Relaxed point defects in HfPd5Mg6Br36 (C2)

Each is one defect in a periodic cell, named by the atoms that it adds and removes. Nearby atoms may have rearranged, and its site needn't be the most stable one. Unless it was free, the lattice is the bulk crystal's, which may come from another functional.

Li in place of one Mg atom (Br36HfLiMg5Pd5, charge +1), loosely relaxed in r2SCAN+rVV10:
48
Lattice="-9.733 -5.6292 -0.0728 -9.733 5.6292 -0.0728 4.2332 0 -12.2466" pbc="T T T"
Pd -8.729 -0.113 -12.253
Mg -8.772 3.61 -12.334
Br -1.125 1.692 -11.04
Br -1.276 -1.78 -10.883
Br -4.225 0.042 -10.939
Br -7.594 -1.763 -10.805
Br -10.754 -0.184 -10.835
Br -7.826 1.705 -10.804
Br -4.373 3.764 -10.793
Br -4.538 -3.827 -10.741
Br 2.119 -0.185 -10.743
Br -8.588 -3.572 -7.651
Br -12.094 -1.761 -7.67
Br -15.152 -0.065 -7.666
Br -11.833 2.07 -7.7
Br -8.852 3.898 -7.662
Br -5.592 -1.747 -7.614
Br -8.678 -0.077 -7.649
Br -2.186 -0.049 -7.605
Br -5.364 2.055 -7.606
Mg -7.635 -5.536 -6.168
Pd -14.13 -1.805 -6.217
Pd -7.641 -1.788 -6.187
Pd -1.148 -1.79 -6.152
Mg -10.891 0.096 -6.213
Mg -4.381 0.091 -6.144
Br -9.682 -1.753 -4.754
Br -13.103 -0.077 -4.752
Br -6.627 -0.042 -4.751
Br -9.903 2.066 -4.77
Br -6.674 -3.547 -4.704
Br -3.184 -1.776 -4.706
Br -0.126 -0.065 -4.684
Br -3.432 2.069 -4.655
Br -6.418 3.881 -4.704
Br -17.352 -0.128 -1.682
Br -7.404 1.686 -1.658
Br -10.707 -3.84 -1.591
Br -7.537 -1.799 -1.551
Br -4.425 -0.248 -1.626
Br -10.827 3.724 -1.571
Br -10.952 -0.056 -1.508
Br -14.024 1.594 -1.485
Br -13.893 -1.91 -1.423
Pd -6.445 -0.043 -0.18
Mg -9.692 -1.909 -0.074
Li -6.563 3.704 -0.093
Hf -9.662 5.535 -0.075

Li in place of one Mg atom (Br36HfLiMg5Pd5, charge +3), loosely relaxed in r2SCAN+rVV10:
48
Lattice="-9.733 -5.6292 -0.0728 -9.733 5.6292 -0.0728 4.2332 0 -12.2466" pbc="T T T"
Hf -5.378 -5.484 -12.303
Mg -2.342 3.756 -12.278
Mg 1.069 -1.803 -12.178
Br -7.664 -1.812 -11.229
Br -10.665 -0.042 -11.054
Br -1.044 1.877 -11.059
Br -4.162 0.162 -10.907
Br -7.706 1.737 -10.898
Br -4.467 -3.605 -10.762
Br -1.177 -1.642 -10.846
Br 2.253 -0.033 -10.68
Br -4.275 4.023 -10.651
Br -8.36 -0.345 -8.22
Br -8.489 -3.794 -8.036
Br -2.542 -0.678 -7.685
Br -9.07 3.705 -7.749
Br -4.902 2.042 -7.601
Br -5.543 -2.075 -7.5
Br -15.032 -0.17 -7.182
Br -11.73 1.513 -7.024
Br -11.854 -2.343 -6.929
Pd -7.766 -2.008 -6.514
Li -9.256 1.124 -6.52
Mg 1.874 -0.011 -6.218
Pd -10.977 3.693 -6.098
Mg -4.52 -0.215 -5.985
Pd -4.619 3.551 -5.677
Br -10.134 -1.731 -5.407
Br -7.015 -0.194 -4.989
Br -0.421 0.159 -4.985
Br -6.979 3.369 -4.912
Br -7.16 -3.648 -4.705
Br -3.188 -1.931 -4.477
Br -9.593 2.474 -4.387
Br -3.92 1.671 -4.27
Br -13.875 -0.407 -4.012
Br -13.704 -1.666 -1.808
Br -10.48 -3.702 -1.731
Br -17.243 -0.077 -1.705
Br -10.764 0.212 -1.606
Br -7.29 1.822 -1.636
Br -7.406 -1.68 -1.545
Br -4.342 -0.102 -1.532
Br -13.912 1.909 -1.535
Br -10.75 3.936 -1.478
Mg -9.566 -1.699 -0.158
Pd -12.851 0.114 -0.229
Pd -6.37 0.062 -0.122

Li in place of one Mg atom (Br36HfLiMg5Pd5, charge +2, atomic moments summing to 0.8 μB), loosely relaxed in r2SCAN+rVV10:
48
Lattice="-9.733 -5.6292 -0.0728 -9.733 5.6292 -0.0728 4.2332 0 -12.2466" pbc="T T T"
Hf -15.104 0.071 -12.374
Mg -8.662 3.752 -12.27
Br -7.564 -1.8 -11.086
Br -10.641 -0.092 -10.964
Br -1.175 -1.72 -10.868
Br -4.17 0.094 -10.906
Br -7.668 1.732 -10.891
Br -1.09 1.785 -10.944
Br -4.463 -3.686 -10.759
Br 2.259 -0.093 -10.671
Br -4.199 3.964 -10.726
Br -8.312 -0.221 -8.172
Br -8.472 -3.699 -8.073
Br -9.108 3.706 -7.756
Br -2.564 -0.674 -7.686
Br -4.819 2.032 -7.65
Br -5.52 -1.979 -7.457
Br -15.118 -0.191 -7.411
Br -11.925 -2.397 -6.984
Br -11.795 1.547 -6.985
Pd -7.76 -1.938 -6.51
Li -9.322 1.168 -6.495
Mg 1.889 0.029 -6.301
Pd -1.264 -1.904 -6.013
Mg -4.521 -0.108 -5.93
Pd -4.644 3.673 -5.759
Br -10.157 -1.692 -5.469
Br -0.404 0.206 -5.039
Br -7.025 -0.157 -4.942
Br -6.964 3.485 -4.933
Br -7.149 -3.636 -4.759
Br -3.193 -1.831 -4.444
Br -9.607 2.51 -4.383
Br -13.873 -0.252 -4.188
Br -3.976 1.831 -4.248
Br -10.502 -3.75 -1.691
Br -17.244 -0.099 -1.696
Br -13.778 -1.758 -1.615
Br -10.805 0.09 -1.613
Br -7.29 1.788 -1.609
Br -7.405 -1.715 -1.549
Br -4.328 -0.112 -1.506
Br -13.891 1.796 -1.53
Br -10.748 3.877 -1.487
Mg -16.146 -1.895 -0.152
Mg -9.574 -1.763 -0.156
Pd -12.842 0.014 -0.162
Pd -6.371 0.02 -0.1

Li in place of one Mg atom (Br36HfLiMg5Pd5, atomic moments summing to 0.8 μB), relaxed in r2SCAN+rVV10:
48
Lattice="-9.733 -5.6292 -0.0728 -9.733 5.6292 -0.0728 4.2332 0 -12.2466" pbc="T T T"
Mg -8.779 3.605 -12.335
Hf -5.443 5.514 -12.316
Pd -8.75 -0.152 -12.239
Br -1.065 1.746 -11.19
Br -4.211 0.078 -11.008
Br -1.27 -1.735 -10.892
Br -4.551 -3.829 -10.754
Br -7.588 -1.79 -10.783
Br -10.775 -0.259 -10.818
Br 2.116 -0.187 -10.75
Br -7.842 1.676 -10.817
Br -4.391 3.78 -10.788
Br -8.577 -3.575 -7.65
Br -12.085 -1.737 -7.662
Br -15.154 -0.059 -7.657
Br -11.831 2.076 -7.683
Br -8.853 3.912 -7.654
Br -5.584 -1.734 -7.599
Br -8.669 -0.07 -7.64
Br -2.204 -0.044 -7.577
Br -5.35 2.065 -7.586
Mg -7.635 -5.531 -6.159
Pd -14.115 -1.783 -6.206
Pd -7.632 -1.785 -6.181
Mg -10.876 0.099 -6.208
Pd -1.147 -1.778 -6.136
Mg -4.395 0.1 -6.113
Br -9.679 -1.746 -4.751
Br -9.901 2.072 -4.758
Br -6.68 -3.552 -4.689
Br -3.183 -1.764 -4.687
Br -13.085 -0.06 -4.742
Br -0.117 -0.058 -4.672
Br -6.632 -0.047 -4.729
Br -6.412 3.893 -4.69
Br -3.421 2.084 -4.644
Br -4.407 -0.294 -1.671
Br -17.389 -0.109 -1.701
Br -7.339 1.702 -1.744
Br -10.694 -3.84 -1.581
Br -10.84 3.724 -1.561
Br -7.54 -1.823 -1.544
Br -10.98 -0.093 -1.509
Br -14.042 1.564 -1.462
Br -13.914 -1.993 -1.36
Pd -6.43 -0.045 -0.235
Mg -9.696 -1.903 -0.072
Li -6.618 3.732 -0.109

Li in place of one Mg atom (Br144Hf4LiMg23Pd20, charge -1), relaxed in r2SCAN+rVV10:
192
Lattice="4.2332 11.2585 -12.2466 4.2332 -11.2585 -12.2466 -19.4659 0 -0.1457" pbc="T T T"
Br -6.54 -0.156 -23.136
Br -0.048 -0.047 -23.1
Br 6.35 -0.174 -22.965
Br -10.835 -3.593 -19.951
Br -11.087 3.872 -19.968
Br -4.334 -3.586 -19.92
Br 2.152 -3.59 -19.877
Br -7.829 -1.768 -19.93
Br -1.353 -1.756 -19.893
Br -10.905 -0.084 -19.933
Br -4.417 -0.081 -19.89
Br -7.583 2.038 -19.941
Br -1.1 2.035 -19.88
Br -4.6 3.86 -19.905
Br 1.903 3.858 -19.858
Br 5.133 -1.765 -19.833
Br 2.068 -0.081 -19.842
Br 5.401 2.039 -19.842
Mg -9.878 -5.557 -18.476
Pd -9.868 -1.815 -18.485
Mg -13.112 0.065 -18.499
Mg -6.63 0.07 -18.46
Pd -13.112 3.818 -18.514
Pd -6.632 3.813 -18.468
Mg -3.386 -5.563 -18.441
Mg 3.112 -5.559 -18.395
Pd -3.382 -1.811 -18.442
Pd 3.103 -1.817 -18.394
Mg -0.136 0.068 -18.412
Pd -0.134 3.813 -18.416
Br -12.089 -5.715 -17.053
Br -12.075 5.546 -17.066
Br -5.594 -5.715 -17.014
Br 0.902 -5.713 -16.97
Br -8.915 -3.586 -17.008
Br -2.427 -3.587 -16.966
Br -11.888 -1.763 -17.036
Br -5.406 -1.761 -16.99
Br 1.066 -1.774 -16.953
Br -8.83 -0.088 -17.034
Br -2.347 -0.085 -16.988
Br -12.161 2.048 -17.033
Br -5.665 2.036 -16.996
Br -8.669 3.862 -17.028
Br -2.162 3.861 -16.974
Br -5.596 5.545 -17.02
Br 0.904 5.545 -16.969
Br 4.071 -3.592 -16.93
Br 4.136 -0.092 -16.94
Br 0.822 2.043 -16.937
Br 4.326 3.869 -16.917
Br -13.126 -0.139 -13.958
Br -12.92 -3.949 -13.853
Br -6.44 -3.827 -13.88
Br -12.91 7.339 -13.863
Br -6.433 7.434 -13.878
Br -9.763 -9.589 -13.806
Br -3.185 -9.546 -13.785
Br 3.28 -9.462 -13.797
Br -6.643 -7.475 -13.816
Br -13.057 -7.444 -13.828
Br -9.965 -5.78 -13.819
Br -3.391 -5.798 -13.847
Br -9.706 -1.819 -13.767
Br 3.097 -1.847 -13.761
Br -0.23 -0.155 -13.76
Br -6.704 -0.042 -13.791
Br -9.77 1.66 -13.794
Br -3.181 1.714 -13.787
Br 3.281 1.795 -13.782
Br -13.041 3.835 -13.817
Br -6.633 3.782 -13.823
Br -9.951 5.467 -13.81
Br -3.384 5.464 -13.841
Br -9.719 9.432 -13.794
Br 3.099 9.407 -13.752
Br 0.01 -7.451 -13.724
Br 3.016 -5.668 -13.712
Br -0.025 -3.949 -13.724
Br -3.311 -1.794 -13.739
Br 0.02 3.802 -13.716
Br 3.022 5.576 -13.701
Br -0.022 7.299 -13.734
Br -3.315 9.47 -13.746
Mg -15.213 -7.493 -12.4
Pd -11.994 -5.705 -12.37
Li -11.924 -1.993 -12.394
Hf -15.134 -0.123 -12.398
Pd -11.986 5.553 -12.368
Mg -11.923 9.263 -12.38
Mg -8.837 -7.604 -12.32
Mg -2.193 -7.608 -12.309
Hf -5.511 -5.691 -12.318
Pd 0.991 -5.696 -12.267
Mg 0.956 -1.965 -12.253
Mg -5.521 -1.857 -12.325
Pd -8.746 -0.075 -12.329
Pd -2.25 -0.072 -12.3
Mg -8.812 3.606 -12.317
Mg -2.186 3.637 -12.309
Hf -5.505 5.554 -12.318
Pd 0.993 5.557 -12.262
Mg 0.926 9.264 -12.257
Mg -5.502 9.382 -12.318
Pd -8.746 11.191 -12.341
Pd -2.254 11.189 -12.299
Mg 4.232 3.704 -12.25
Hf 4.232 11.191 -12.247
Br -7.812 -9.546 -10.857
Br -11.014 -7.477 -10.908
Br -14.019 -5.675 -10.926
Br -10.988 -3.988 -10.907
Br -14.116 -1.863 -10.881
Br -7.688 -1.796 -10.89
Br -10.754 -0.159 -10.886
Br -4.277 -0.047 -10.851
Br -11.021 3.798 -10.913
Br -14.021 5.566 -10.935
Br -10.975 7.299 -10.899
Br -14.101 9.408 -10.887
Br -7.684 9.472 -10.89
Br -1.238 -9.585 -10.837
Br -14.301 -9.462 -10.832
Br -4.366 -7.473 -10.815
Br 2.052 -7.423 -10.829
Br -7.612 -5.792 -10.786
Br -1.038 -5.786 -10.811
Br 1.923 -3.919 -10.781
Br -4.561 -3.821 -10.769
Br -1.275 -1.826 -10.849
Br -7.804 1.726 -10.827
Br -1.234 1.672 -10.835
Br -14.285 1.801 -10.825
Br -4.362 3.784 -10.813
Br 2.046 3.843 -10.809
Br -7.615 5.473 -10.798
Br -1.038 5.472 -10.812
Br 1.92 7.341 -10.774
Br -4.559 7.433 -10.764
Br -1.281 9.432 -10.845
Br 2.13 -0.161 -10.746
Br -11.892 -5.716 -7.679
Br -15.065 -3.592 -7.712
Br -8.57 -3.587 -7.674
Br -12.071 -1.765 -7.702
Br -15.136 -0.09 -7.701
Br -8.648 -0.093 -7.658
Br -11.816 2.048 -7.704
Br -15.317 3.874 -7.714
Br -8.838 3.865 -7.662
Br -11.904 5.547 -7.664
Br -5.402 -5.714 -7.619
Br 1.085 -5.714 -7.578
Br -2.083 -3.59 -7.626
Br -5.587 -1.762 -7.645
Br 0.893 -1.763 -7.6
Br -2.167 -0.086 -7.601
Br -5.333 2.036 -7.638
Br 1.169 2.043 -7.609
Br -2.33 3.858 -7.613
Br -5.404 5.543 -7.619
Br 1.086 5.548 -7.574
Mg -14.098 -5.556 -6.252
Mg -17.342 0.068 -6.28
Pd -17.346 3.819 -6.269
Mg -7.618 -5.56 -6.197
Pd -14.098 -1.816 -6.25
Pd -7.617 -1.812 -6.197
Pd -1.13 -1.816 -6.151
Mg -10.861 0.067 -6.241
Mg -4.373 0.067 -6.172
Pd -10.867 3.813 -6.219
Pd -4.367 3.812 -6.171
Mg -1.119 -5.563 -6.149
Br -13.143 -3.587 -4.768
Br -16.129 -1.765 -4.804
Br -9.646 -1.756 -4.751
Br -13.061 -0.082 -4.802
Br -16.396 2.04 -4.796
Br -9.9 2.031 -4.76
Br -12.901 3.858 -4.774
Br -6.662 -3.589 -4.715
Br -0.162 -3.592 -4.685
Br -3.167 -1.77 -4.706
Br -6.582 -0.08 -4.747
Br -0.092 -0.084 -4.706
Br -3.412 2.04 -4.696
Br -6.394 3.861 -4.728
Br 0.087 3.867 -4.679
Br -17.354 -0.167 -1.668
Br -4.46 -0.158 -1.504
Br -10.95 -0.047 -1.539
